Relaxed structures: Cmcm AgCuS(100) on Fd-3m Ge(111)

1 cell of AgCuS(100) on 4 of Ge(111), with [010] along [1-21]; the film is strained by +3.1% and −1.4% in the plane and −1.8% along its normal. The learned potential PET-MAD placed the film on the substrate, for up to three pairs of terminations. DFT then relaxed up to 6 Å on each side of the interface, with the rest of the substrate held and the rest of the film rigid, and the same atoms of each slab alone.

The interface (24 Ag, 24 Cu, 56 Ge, 4 H and 24 S atoms), relaxed in r2SCAN+rVV10:
132
Lattice="0 6.9296 0 -8.0016 0 0 0 0 60.48" pbc="T T F"
H -5.991 1.156 7.408
H -1.99 1.156 7.408
H -7.991 4.621 7.408
H -3.99 4.621 7.408
Ge -5.992 1.157 8.949
Ge -1.992 1.157 8.949
Ge -7.993 4.622 8.949
Ge -3.992 4.622 8.949
Ge -7.994 2.312 9.729
Ge -3.993 2.312 9.729
Ge -5.993 5.776 9.729
Ge -1.992 5.776 9.729
Ge -7.994 2.311 12.174
Ge -3.993 2.311 12.174
Ge -5.994 5.775 12.174
Ge -1.993 5.775 12.174
Ge -7.995 0.001 12.996
Ge -3.994 0.001 12.996
Ge -5.994 3.465 12.996
Ge -1.994 3.465 12.996
Ge -4.001 0 15.445
Ge 0 0 15.445
Ge -6.001 3.465 15.445
Ge -2 3.465 15.445
Ge -6.001 1.155 16.261
Ge -2 1.155 16.261
Ge -4.001 4.62 16.261
Ge 0 4.62 16.261
Ge -6.001 1.155 18.711
Ge -2 1.155 18.711
Ge -4.001 4.62 18.711
Ge 0 4.62 18.711
Ge -4.001 2.31 19.528
Ge 0 2.31 19.528
Ge -6.001 5.775 19.528
Ge -2 5.775 19.528
Ge -4.001 2.31 21.978
Ge 0 2.31 21.978
Ge -6.001 5.775 21.978
Ge -2 5.775 21.978
Ge -4.001 0 22.795
Ge 0 0 22.795
Ge -6.001 3.465 22.795
Ge -2 3.465 22.795
Ge -3.99 0.004 25.241
Ge -6.007 3.482 25.224
Ge -0.026 0.005 25.252
Ge -1.996 3.454 25.274
Ge -6.005 1.162 25.978
Ge -2.016 1.139 26.149
Ge -7.989 4.624 26.087
Ge -4.011 4.617 26.058
Ge -6.011 1.228 28.393
Ge -4.027 4.598 28.513
Ge -7.97 4.556 28.552
Ge -1.996 1.208 28.652
Ge -5.996 5.873 29.237
Ge -1.999 5.71 29.285
Ge -7.921 2.271 29.497
Ge -4.101 2.334 29.461
Cu -5.992 2.005 31.45
S -1.95 4.989 31.504
S -5.779 6.56 31.48
Cu -3.357 1.846 31.617
Ag -0.247 0.002 31.929
Ag -0.672 2.77 31.867
Ag -4.398 4.242 31.992
S -2.246 1.185 33.408
S -6.609 3.397 33.359
Cu -6.396 5.635 33.481
Cu -2.459 5.873 33.532
Ag -4.666 1.807 33.895
S -6.747 0.146 35.234
S -2.702 4.447 35.256
Ag -0.353 5.093 35.283
Cu -2.506 2.198 35.409
Cu -6.709 2.469 35.39
Ag -4.472 6.185 35.367
S -2.538 0.861 37.241
Ag -4.551 2.31 37.24
Ag -0.551 2.307 37.241
S -6.568 3.752 37.242
Cu -2.553 5.511 37.241
Cu -6.55 6.037 37.241
S -6.568 0.287 39.174
Cu -2.553 2.046 39.173
Cu -6.55 2.572 39.174
S -2.538 4.326 39.173
Ag -4.551 5.775 39.172
Ag -0.551 5.771 39.173
S -2.538 0.861 41.106
Ag -4.551 2.31 41.105
Ag -0.551 2.307 41.105
S -6.568 3.752 41.107
Cu -2.553 5.511 41.106
Cu -6.55 6.037 41.106
S -6.568 0.287 43.039
Cu -2.553 2.046 43.038
Cu -6.55 2.572 43.038
S -2.538 4.326 43.038
Ag -4.551 5.775 43.037
Ag -0.551 5.771 43.038
S -2.538 0.861 44.97
Ag -4.551 2.31 44.97
Ag -0.551 2.307 44.97
S -6.568 3.752 44.972
Cu -2.553 5.511 44.971
Cu -6.55 6.037 44.971
S -6.568 0.287 46.904
Cu -2.553 2.046 46.903
Cu -6.55 2.572 46.903
S -2.538 4.326 46.903
Ag -4.551 5.775 46.902
Ag -0.551 5.771 46.903
S -2.362 0.854 48.757
S -6.359 3.764 48.751
Cu -2.586 5.473 48.846
Cu -6.582 6.057 48.849
Ag -4.378 2.297 49.152
Ag -0.391 2.343 49.162
Ag -4.479 6.563 50.541
Ag -0.487 5.02 50.557
S -6.865 0.226 50.809
S -2.866 4.417 50.83
Cu -2.321 1.35 50.89
Cu -6.335 3.277 50.887
Cu -6.457 5.5 52.131
Cu -2.472 6.075 52.149
Ag -4.327 2.326 52.405
Ag -0.332 2.324 52.421
S -2.326 1.08 53.091
S -6.326 3.568 53.083

The strained slab of Cmcm AgCuS(100) alone (24 Ag, 24 Cu and 24 S atoms), relaxed in r2SCAN+rVV10:
72
Lattice="0 6.9296 0 -8.0016 0 0 0 0 35.84" pbc="T T F"
S -6.278 0.082 6.919
S -2.279 4.518 6.915
Ag -4.295 5.742 7.586
Ag -0.295 5.788 7.578
Cu -2.448 2.587 7.847
Cu -6.439 2.011 7.855
Cu -2.285 4.786 9.105
Cu -6.29 6.735 9.108
S -2.868 0.936 9.164
S -6.866 3.66 9.172
Ag -0.458 1.474 9.411
Ag -4.455 3.129 9.425
Ag -4.336 5.768 10.836
Ag -0.342 5.76 10.827
Cu -2.566 1.99 11.136
Cu -6.568 2.586 11.136
S -6.34 0.283 11.237
S -2.342 4.301 11.233
S -2.53 0.843 13.088
Ag -4.542 2.292 13.087
Ag -0.543 2.288 13.087
S -6.559 3.734 13.089
Cu -2.544 5.492 13.088
Cu -6.541 6.018 13.088
S -6.559 0.269 15.021
Cu -2.544 2.028 15.02
Cu -6.541 2.553 15.02
S -2.53 4.308 15.02
Ag -4.542 5.756 15.019
Ag -0.543 5.753 15.02
S -2.53 0.843 16.952
Ag -4.542 2.292 16.952
Ag -0.543 2.288 16.952
S -6.559 3.734 16.953
Cu -2.544 5.492 16.953
Cu -6.541 6.018 16.953
S -6.559 0.269 18.886
Cu -2.544 2.028 18.885
Cu -6.541 2.553 18.885
S -2.53 4.308 18.885
Ag -4.542 5.756 18.884
Ag -0.543 5.753 18.885
S -2.53 0.843 20.817
Ag -4.542 2.292 20.817
Ag -0.543 2.288 20.817
S -6.559 3.734 20.818
Cu -2.544 5.492 20.817
Cu -6.541 6.018 20.818
Cu -2.544 2.028 22.75
S -2.53 4.308 22.75
Ag -4.542 5.756 22.749
Ag -0.543 5.753 22.75
S -6.559 0.269 22.751
Cu -6.541 2.553 22.75
S -2.354 0.835 24.604
S -6.35 3.745 24.598
Cu -2.577 5.455 24.693
Cu -6.573 6.039 24.696
Ag -4.37 2.279 24.999
Ag -0.382 2.325 25.009
Ag -0.478 5.002 26.404
Ag -4.47 6.545 26.388
S -6.856 0.207 26.656
Cu -2.312 1.332 26.737
Cu -6.326 3.259 26.734
S -2.857 4.399 26.677
Cu -6.448 5.481 27.978
Cu -2.463 6.057 27.996
Ag -4.318 2.308 28.252
Ag -0.323 2.306 28.267
S -2.317 1.062 28.937
S -6.317 3.549 28.93
